Relaxed structures from a DFT study of Mo on Cu's site at the 1/2⟨110⟩ 60° dislocation in Cu (Fm-3m)

They can include metastable forms and reference structures, such as a clean host or a free molecule. Learned potentials proposed many of the starting structures, and made any amorphous part.

The defect in the dipole's cell (Cu629Mo), relaxed in PBEsol with the first 423 atoms held:
630
Lattice="38.3183 0 -0.6299 1.134 24.7042 0.6525 0 0 7.559" pbc="T T T"
Cu 37.302 9.267 -0.253
Cu 19.851 2.97 -0.183
Cu 34.447 11.239 -0.177
Cu 31.819 0.883 -0.057
Cu 24.316 2.868 -0.147
Cu 28.772 2.868 -0.083
Cu 25.798 4.902 -0.086
Cu 21.376 4.965 -0.121
Cu 16.905 5.121 -0.135
Cu 22.924 6.986 -0.073
Cu 27.272 6.958 -0.053
Cu 31.613 7.018 -0.056
Cu 18.603 7.118 -0.092
Cu 35.933 7.139 -0.117
Cu 33.022 9.123 -0.106
Cu 36.321 1.027 0.007
Cu 33.232 2.956 -0.027
Cu 37.722 3.107 0.033
Cu 30.205 4.933 -0.049
Cu 34.618 5.036 -0.019
Cu 1.882 7.311 0.271
Cu 34.638 21.572 0.59
Cu 36.044 23.65 0.636
Cu 2.519 1.179 0.718
Cu 0.779 5.183 0.729
Cu 37.773 19.651 0.664
Cu 39.147 21.733 0.676
Cu 3.948 3.23 0.837
Cu 36.519 17.538 0.844
Cu 7.054 1.239 0.867
Cu 38.01 13.446 0.908
Cu 16.083 1.089 0.986
Cu 11.574 1.232 0.953
Cu 8.514 3.272 1.002
Cu 5.376 5.264 1.049
Cu 36.582 11.314 0.997
Cu 35.155 15.408 1.004
Cu 22.087 2.905 1.091
Cu 26.544 2.857 1.143
Cu 17.604 3.058 1.067
Cu 13.071 3.241 1.051
Cu 19.151 5.034 1.129
Cu 14.624 5.216 1.125
Cu 9.965 5.306 1.124
Cu 38.073 7.225 1.056
Cu 35.164 9.186 1.094
Cu 33.741 13.292 1.095
Cu 29.57 0.842 1.157
Cu 34.068 0.947 1.237
Cu 31.001 2.902 1.207
Cu 23.59 4.921 1.154
Cu 28.002 4.907 1.194
Cu 32.408 4.977 1.225
Cu 20.756 7.04 1.176
Cu 25.098 6.959 1.198
Cu 29.444 6.98 1.209
Cu 33.777 7.071 1.185
Cu 16.478 7.215 1.163
Cu 8.213 7.37 1.197
Cu 12.332 7.409 1.169
Cu 30.876 9.075 1.191
Cu 13.807 9.441 1.219
Cu 9.595 9.493 1.25
Cu 32.311 11.181 1.15
Cu 35.471 3.026 1.258
Cu 36.843 5.107 1.274
Cu 5.38 9.435 1.33
Cu 6.79 11.538 1.327
Cu 15.279 11.455 1.26
Cu 11.032 11.574 1.276
Cu 8.23 13.638 1.325
Cu 12.496 13.624 1.302
Cu 9.696 15.72 1.333
Cu 13.987 15.659 1.337
Cu 6.839 17.767 1.347
Cu 3.883 19.775 1.335
Cu 2.234 23.81 1.326
Cu 4.005 7.338 1.35
Cu 2.533 11.462 1.442
Cu 3.964 13.57 1.393
Cu 1.111 15.571 1.445
Cu 5.401 15.675 1.358
Cu 2.503 17.683 1.365
Cu 11.186 17.778 1.36
Cu 8.288 19.837 1.367
Cu 12.703 19.811 1.406
Cu 5.296 21.849 1.355
Cu 9.753 21.882 1.421
Cu 6.732 23.905 1.412
Cu 1.119 9.351 1.524
Cu 14.21 21.822 1.469
Cu 15.713 23.815 1.548
Cu 11.227 23.913 1.505
Cu 0.26 1.11 1.93
Cu 35.528 19.575 1.856
Cu 36.899 21.653 1.904
Cu 33.785 23.576 1.852
Cu 38.3 23.733 1.927
Cu 1.669 3.186 1.986
Cu 38.663 17.619 2.031
Cu 4.785 1.219 2.052
Cu 9.318 1.248 2.18
Cu 13.827 1.177 2.232
Cu 6.231 3.251 2.2
Cu 3.078 5.236 2.17
Cu 38.716 11.397 2.162
Cu 37.29 15.494 2.156
Cu 34.39 17.446 2.242
Cu 19.851 2.97 2.336
Cu 15.343 3.156 2.32
Cu 10.794 3.279 2.294
Cu 37.302 9.267 2.267
Cu 34.447 11.239 2.343
Cu 35.876 13.363 2.262
Cu 24.316 2.868 2.373
Cu 28.772 2.868 2.437
Cu 25.798 4.902 2.434
Cu 21.376 4.965 2.399
Cu 16.905 5.121 2.384
Cu 7.662 5.286 2.365
Cu 12.299 5.29 2.387
Cu 22.924 6.986 2.447
Cu 18.603 7.118 2.427
Cu 35.933 7.139 2.403
Cu 14.389 7.326 2.424
Cu 10.282 7.41 2.438
Cu 33.022 9.123 2.414
Cu 31.819 0.883 2.463
Cu 36.321 1.027 2.526
Cu 33.232 2.956 2.492
Cu 30.205 4.933 2.47
Cu 34.618 5.036 2.501
Cu 27.272 6.958 2.466
Cu 31.613 7.018 2.463
Cu 6.117 7.343 2.503
Cu 15.915 9.339 2.473
Cu 7.49 9.461 2.54
Cu 11.7 9.499 2.49
Cu 13.156 11.537 2.525
Cu 37.722 3.107 2.552
Cu 4.665 11.505 2.634
Cu 8.911 11.566 2.556
Cu 6.098 13.609 2.611
Cu 10.362 13.648 2.569
Cu 7.548 15.706 2.6
Cu 11.843 15.705 2.593
Cu 4.669 17.732 2.61
Cu 13.359 17.744 2.632
Cu 9.011 17.784 2.611
Cu 1.675 19.72 2.579
Cu 6.086 19.815 2.609
Cu 10.493 19.836 2.647
Cu 3.066 21.799 2.589
Cu 7.524 21.876 2.647
Cu 4.482 23.87 2.623
Cu 3.256 9.406 2.669
Cu 1.828 13.517 2.715
Cu 3.254 15.63 2.651
Cu 11.98 21.866 2.709
Cu 8.982 23.918 2.724
Cu 1.882 7.311 2.79
Cu 13.468 23.881 2.791
Cu 34.638 21.572 3.11
Cu 2.519 1.179 3.238
Cu 0.779 5.183 3.249
Cu 37.773 19.651 3.183
Cu 39.147 21.733 3.195
Cu 36.044 23.65 3.156
Cu 7.054 1.239 3.387
Cu 3.948 3.23 3.357
Cu 38.01 13.446 3.427
Cu 36.519 17.538 3.364
Cu 16.083 1.089 3.505
Cu 11.574 1.232 3.472
Cu 8.514 3.272 3.521
Cu 36.582 11.314 3.517
Cu 35.155 15.408 3.524
Cu 22.087 2.905 3.61
Cu 17.604 3.058 3.587
Cu 13.071 3.241 3.571
Cu 19.151 5.034 3.649
Cu 14.624 5.216 3.644
Cu 5.376 5.264 3.569
Cu 9.965 5.306 3.644
Cu 38.073 7.225 3.576
Cu 35.164 9.186 3.614
Cu 33.741 13.292 3.615
Cu 29.57 0.842 3.676
Cu 26.544 2.857 3.662
Cu 31.001 2.902 3.727
Cu 23.59 4.921 3.674
Cu 28.002 4.907 3.713
Cu 32.408 4.977 3.744
Cu 20.756 7.04 3.696
Cu 25.098 6.959 3.718
Cu 29.444 6.98 3.729
Cu 33.777 7.071 3.705
Cu 16.478 7.215 3.683
Cu 8.213 7.37 3.717
Cu 12.332 7.409 3.689
Cu 30.876 9.075 3.711
Cu 13.807 9.441 3.739
Cu 32.311 11.181 3.669
Cu 34.068 0.947 3.757
Cu 35.471 3.026 3.777
Cu 36.843 5.107 3.793
Cu 5.38 9.435 3.849
Cu 9.595 9.493 3.769
Cu 6.79 11.538 3.847
Cu 15.279 11.455 3.779
Cu 11.032 11.574 3.796
Cu 8.23 13.638 3.844
Cu 12.496 13.624 3.822
Cu 2.234 23.81 3.846
Cu 4.005 7.338 3.87
Cu 3.964 13.57 3.913
Cu 5.401 15.675 3.878
Cu 9.696 15.72 3.853
Cu 13.987 15.659 3.857
Cu 2.503 17.683 3.885
Cu 6.839 17.767 3.866
Cu 11.186 17.778 3.88
Cu 3.883 19.775 3.854
Cu 8.288 19.837 3.887
Cu 12.703 19.811 3.925
Cu 5.296 21.849 3.875
Cu 9.753 21.882 3.941
Cu 6.732 23.905 3.932
Cu 1.119 9.351 4.043
Cu 2.533 11.462 3.961
Cu 1.111 15.571 3.965
Cu 14.21 21.822 3.989
Cu 11.227 23.913 4.024
Cu 15.713 23.815 4.068
Cu 0.26 1.11 4.449
Cu 35.528 19.575 4.376
Cu 36.899 21.653 4.424
Cu 33.785 23.576 4.372
Cu 38.3 23.733 4.447
Cu 1.669 3.186 4.505
Cu 38.663 17.619 4.55
Cu 4.785 1.219 4.571
Cu 9.318 1.248 4.7
Cu 6.231 3.251 4.719
Cu 3.078 5.236 4.69
Cu 38.716 11.397 4.681
Cu 37.29 15.494 4.676
Cu 13.827 1.177 4.751
Cu 15.343 3.156 4.84
Cu 10.794 3.279 4.814
Cu 37.302 9.267 4.786
Cu 35.876 13.363 4.781
Cu 34.39 17.446 4.762
Cu 24.316 2.868 4.892
Cu 19.851 2.97 4.856
Cu 21.376 4.965 4.919
Cu 16.905 5.121 4.904
Cu 7.662 5.286 4.885
Cu 12.299 5.29 4.907
Cu 18.603 7.118 4.947
Cu 35.933 7.139 4.922
Cu 14.389 7.326 4.943
Cu 33.022 9.123 4.934
Cu 34.447 11.239 4.862
Cu 31.819 0.883 4.982
Cu 36.321 1.027 5.046
Cu 28.772 2.868 4.956
Cu 33.232 2.956 5.012
Cu 25.798 4.902 4.953
Cu 30.205 4.933 4.99
Cu 34.618 5.036 5.02
Cu 22.924 6.986 4.966
Cu 27.272 6.958 4.986
Cu 31.613 7.018 4.983
Cu 6.117 7.343 5.022
Cu 10.282 7.41 4.958
Cu 15.915 9.339 4.992
Cu 11.7 9.499 5.01
Cu 13.156 11.537 5.045
Cu 37.722 3.107 5.072
Cu 7.49 9.461 5.06
Cu 8.911 11.566 5.076
Cu 6.098 13.609 5.131
Cu 10.362 13.648 5.089
Cu 7.548 15.706 5.12
Cu 11.843 15.705 5.113
Cu 4.669 17.732 5.129
Cu 9.011 17.784 5.13
Cu 1.675 19.72 5.099
Cu 6.086 19.815 5.129
Cu 3.066 21.799 5.109
Cu 4.482 23.87 5.142
Cu 3.256 9.406 5.188
Cu 4.665 11.505 5.153
Cu 1.828 13.517 5.234
Cu 3.254 15.63 5.17
Cu 13.359 17.744 5.151
Cu 10.493 19.836 5.167
Cu 7.524 21.876 5.167
Cu 11.98 21.866 5.229
Cu 8.982 23.918 5.244
Cu 1.882 7.311 5.31
Cu 13.468 23.881 5.311
Cu 34.638 21.571 5.63
Cu 37.773 19.651 5.703
Cu 39.147 21.733 5.715
Cu 36.044 23.65 5.675
Cu 2.519 1.179 5.758
Cu 0.779 5.183 5.768
Cu 7.054 1.239 5.907
Cu 3.948 3.23 5.877
Cu 38.01 13.446 5.947
Cu 36.519 17.538 5.883
Cu 16.083 1.089 6.025
Cu 11.574 1.232 5.992
Cu 8.514 3.272 6.041
Cu 36.582 11.314 6.036
Cu 35.155 15.408 6.043
Cu 22.087 2.905 6.13
Cu 17.604 3.058 6.107
Cu 13.071 3.241 6.09
Cu 5.376 5.264 6.088
Cu 38.073 7.225 6.096
Cu 35.164 9.186 6.133
Cu 33.741 13.292 6.134
Cu 29.57 0.842 6.196
Cu 26.544 2.857 6.182
Cu 31.001 2.902 6.247
Cu 23.59 4.921 6.194
Cu 28.002 4.907 6.233
Cu 19.151 5.034 6.168
Cu 14.624 5.216 6.164
Cu 9.965 5.306 6.164
Cu 20.756 7.04 6.215
Cu 25.098 6.959 6.237
Cu 29.444 6.98 6.249
Cu 33.777 7.071 6.224
Cu 16.478 7.215 6.202
Cu 8.213 7.37 6.236
Cu 12.332 7.409 6.209
Cu 30.876 9.075 6.231
Cu 32.311 11.181 6.189
Cu 34.068 0.947 6.277
Cu 35.471 3.026 6.297
Cu 32.408 4.977 6.264
Cu 36.843 5.107 6.313
Cu 13.807 9.441 6.258
Cu 9.595 9.493 6.289
Cu 15.279 11.455 6.299
Cu 11.032 11.574 6.316
Cu 12.496 13.624 6.342
Cu 4.005 7.338 6.389
Cu 5.38 9.435 6.369
Cu 6.79 11.538 6.367
Cu 3.964 13.57 6.433
Cu 8.23 13.638 6.364
Cu 5.401 15.675 6.397
Cu 9.696 15.72 6.373
Cu 13.987 15.659 6.377
Cu 2.503 17.683 6.404
Cu 6.839 17.767 6.386
Cu 11.186 17.778 6.4
Cu 3.883 19.775 6.374
Cu 8.288 19.837 6.406
Cu 12.703 19.811 6.445
Cu 5.296 21.849 6.395
Cu 2.234 23.81 6.365
Cu 2.533 11.462 6.481
Cu 1.111 15.571 6.484
Cu 14.21 21.822 6.509
Cu 9.753 21.882 6.461
Cu 6.732 23.905 6.452
Cu 11.227 23.913 6.544
Cu 1.119 9.351 6.563
Cu 15.713 23.815 6.588
Cu 35.528 19.575 6.895
Cu 36.899 21.653 6.944
Cu 33.785 23.576 6.892
Cu 0.26 1.11 6.969
Cu 1.669 3.186 7.025
Cu 38.3 23.733 6.966
Cu 4.785 1.219 7.091
Cu 38.663 17.619 7.07
Cu 9.318 1.248 7.22
Cu 6.231 3.251 7.239
Cu 3.078 5.236 7.209
Cu 38.716 11.397 7.201
Cu 37.29 15.494 7.196
Cu 13.827 1.177 7.271
Cu 10.794 3.279 7.334
Cu 35.876 13.363 7.301
Cu 34.39 17.446 7.281
Cu 15.343 3.156 7.359
Cu 7.662 5.286 7.405
Cu 12.299 5.29 7.426
Cu 6.117 7.343 7.542
Cu 14.389 7.326 7.463
Cu 10.282 7.41 7.478
Cu 15.915 9.339 7.512
Cu 11.7 9.499 7.53
Cu 7.49 9.461 7.58
Cu 13.156 11.537 7.565
Cu 8.911 11.566 7.595
Cu 10.362 13.648 7.61
Cu 7.548 15.706 7.64
Cu 11.843 15.705 7.633
Cu 4.669 17.732 7.649
Cu 1.675 19.72 7.619
Cu 6.086 19.815 7.648
Cu 3.066 21.799 7.628
Cu 3.256 9.406 7.708
Cu 4.665 11.505 7.673
Cu 6.098 13.609 7.651
Cu 3.254 15.63 7.69
Cu 13.359 17.744 7.671
Cu 9.011 17.784 7.651
Cu 10.493 19.836 7.686
Cu 7.524 21.876 7.688
Cu 11.98 21.866 7.75
Cu 4.482 23.87 7.662
Cu 1.828 13.517 7.754
Cu 8.982 23.918 7.763
Cu 13.468 23.881 7.83
Cu 18.335 0.993 -0.264
Cu 27.323 0.824 -0.157
Cu 22.831 0.857 -0.23
Cu 30.177 11.137 -0.064
Cu 31.609 13.243 -0.092
Cu 24.433 9.026 -0.035
Cu 28.73 9.037 -0.047
Cu 20.152 9.135 -0.045
Cu 25.912 11.086 -0.016
Cu 21.646 11.157 -0.004
Cu 23.116 13.18 0.031
Cu 27.363 13.172 -0.007
Cu 28.785 15.28 0.005
Cu 30.165 17.398 0.032
Cu 24.576 15.21 0.076
Cu 26.048 17.305 0.153
Cu 21.808 17.38 0.156
Cu 24.013 19.527 0.206
Cu 28.644 19.455 0.194
Cu 25.527 21.484 0.271
Cu 22.471 23.559 0.324
Cu 33.237 19.517 0.43
Cu 30.076 21.492 0.374
Cu 26.995 23.499 0.386
Cu 31.522 23.529 0.523
Cu 20.583 0.917 1.004
Cu 25.077 0.827 1.059
Cu 26.582 9.016 1.22
Cu 22.288 9.066 1.22
Cu 18.028 9.23 1.212
Cu 28.045 11.102 1.226
Cu 29.485 13.203 1.22
Cu 30.898 15.308 1.21
Cu 32.276 17.404 1.163
Cu 23.777 11.104 1.255
Cu 19.52 11.246 1.255
Cu 25.245 13.144 1.285
Cu 20.996 13.265 1.295
Cu 16.751 13.467 1.299
Cu 26.687 15.229 1.307
Cu 22.466 15.29 1.334
Cu 18.236 15.479 1.343
Cu 23.929 17.357 1.398
Cu 28.1 17.368 1.365
Cu 19.75 17.495 1.409
Cu 15.514 17.684 1.379
Cu 26.351 19.44 1.431
Cu 21.693 19.513 1.432
Cu 17.151 19.687 1.429
Cu 30.936 19.484 1.524
Cu 23.225 21.526 1.518
Cu 18.698 21.659 1.489
Cu 27.795 21.471 1.562
Cu 24.732 23.516 1.609
Cu 20.215 23.632 1.572
Cu 32.362 21.518 1.747
Cu 29.253 23.505 1.703
Cu 22.832 0.854 2.29
Cu 18.335 0.995 2.256
Cu 27.323 0.826 2.364
Cu 31.611 13.242 2.428
Cu 33.023 15.343 2.382
Cu 24.433 9.027 2.483
Cu 28.73 9.037 2.473
Cu 20.152 9.136 2.474
Cu 25.916 11.074 2.506
Cu 30.178 11.135 2.456
Cu 21.647 11.162 2.515
Cu 17.398 11.348 2.516
Cu 23.119 13.2 2.549
Cu 27.366 13.166 2.515
Cu 28.79 15.275 2.525
Cu 18.872 13.36 2.557
Cu 14.626 13.561 2.56
Cu 24.575 15.246 2.581
Cu 20.352 15.372 2.599
Cu 16.118 15.581 2.601
Cu 26.001 17.33 2.631
Cu 30.191 17.398 2.552
Cu 21.855 17.393 2.65
Cu 17.637 17.599 2.651
Cu 24.022 19.477 2.688
Cu 28.648 19.46 2.714
Cu 19.408 19.598 2.691
Cu 14.918 19.761 2.68
Cu 16.448 21.751 2.742
Cu 25.515 21.472 2.789
Cu 20.961 21.567 2.757
Cu 22.462 23.579 2.841
Cu 17.962 23.725 2.821
Cu 33.24 19.517 2.949
Cu 30.079 21.494 2.892
Cu 26.991 23.498 2.906
Cu 31.523 23.529 3.042
Cu 20.583 0.915 3.53
Cu 25.077 0.827 3.58
Cu 26.583 9.015 3.744
Cu 22.288 9.067 3.739
Cu 18.028 9.23 3.731
Cu 28.045 11.103 3.747
Cu 29.486 13.204 3.741
Cu 30.897 15.309 3.731
Cu 32.279 17.405 3.693
Cu 23.778 11.106 3.771
Cu 19.521 11.246 3.775
Cu 25.244 13.154 3.79
Cu 20.996 13.265 3.813
Cu 16.751 13.467 3.819
Cu 26.686 15.235 3.815
Cu 28.098 17.367 3.848
Cu 22.463 15.288 3.854
Cu 18.235 15.479 3.862
Cu 23.928 17.352 3.89
Cu 19.75 17.491 3.898
Cu 15.513 17.684 3.907
Cu 21.696 19.513 3.947
Cu 17.15 19.687 3.947
Cu 26.353 19.441 3.95
Cu 30.934 19.482 4.043
Cu 23.221 21.539 4.008
Cu 18.699 21.658 4.01
Cu 27.798 21.472 4.082
Cu 24.732 23.515 4.131
Cu 20.215 23.632 4.092
Cu 29.255 23.505 4.223
Cu 32.36 21.517 4.266
Cu 22.831 0.855 4.809
Cu 18.336 0.993 4.775
Cu 27.323 0.824 4.884
Cu 31.609 13.243 4.948
Cu 33.021 15.343 4.902
Cu 24.433 9.026 5.002
Cu 28.731 9.037 4.992
Cu 20.152 9.135 4.994
Cu 25.911 11.088 5.023
Cu 30.177 11.137 4.976
Cu 21.645 11.158 5.034
Cu 17.398 11.348 5.036
Cu 27.363 13.172 5.036
Cu 28.784 15.281 5.047
Cu 23.116 13.182 5.067
Cu 18.87 13.356 5.076
Cu 14.626 13.56 5.08
Cu 24.574 15.223 5.091
Cu 20.341 15.36 5.118
Cu 16.116 15.581 5.121
Cu 26.045 17.312 5.108
Cu 21.808 17.377 5.145
Cu 30.164 17.4 5.074
Cu 17.66 17.599 5.17
Cu 24.016 19.538 5.164
Cu 28.641 19.456 5.234
Cu 19.409 19.593 5.21
Cu 14.92 19.762 5.2
Cu 25.531 21.484 5.307
Cu 20.961 21.563 5.281
Cu 16.45 21.75 5.262
Cu 17.964 23.724 5.341
Cu 30.075 21.491 5.412
Cu 26.997 23.498 5.427
Cu 22.469 23.561 5.363
Cu 33.238 19.515 5.469
Cu 31.522 23.528 5.562
Cu 20.585 0.91 6.048
Cu 25.076 0.827 6.1
Cu 30.896 15.308 6.25
Cu 32.27 17.403 6.207
Cu 26.582 9.021 6.261
Cu 22.288 9.066 6.258
Cu 18.025 9.225 6.251
Cu 23.777 11.1 6.292
Cu 28.046 11.101 6.266
Cu 19.515 11.236 6.295
Cu 20.987 13.246 6.333
Cu 25.241 13.154 6.315
Cu 29.483 13.206 6.259
Cu 16.751 13.467 6.338
Cu 26.674 15.246 6.341
Cu 22.451 15.262 6.372
Cu 18.233 15.479 6.382
Mo 23.942 17.386 6.424
Cu 28.074 17.374 6.388
Cu 19.762 17.492 6.432
Cu 15.521 17.685 6.422
Cu 26.294 19.409 6.472
Cu 21.732 19.493 6.467
Cu 17.151 19.686 6.467
Cu 23.235 21.52 6.542
Cu 18.702 21.655 6.529
Cu 30.933 19.482 6.563
Cu 27.786 21.457 6.601
Cu 24.733 23.517 6.65
Cu 20.216 23.632 6.611
Cu 29.253 23.501 6.743
Cu 32.359 21.517 6.785
Cu 33.021 15.343 7.421
Cu 17.398 11.349 7.556
Cu 18.871 13.359 7.597
Cu 14.626 13.56 7.599
Cu 20.343 15.363 7.64
Cu 16.116 15.581 7.641
Cu 17.66 17.599 7.69
Cu 19.409 19.594 7.729
Cu 14.921 19.762 7.72
Cu 20.961 21.566 7.792
Cu 16.449 21.75 7.781
Cu 17.963 23.724 7.859
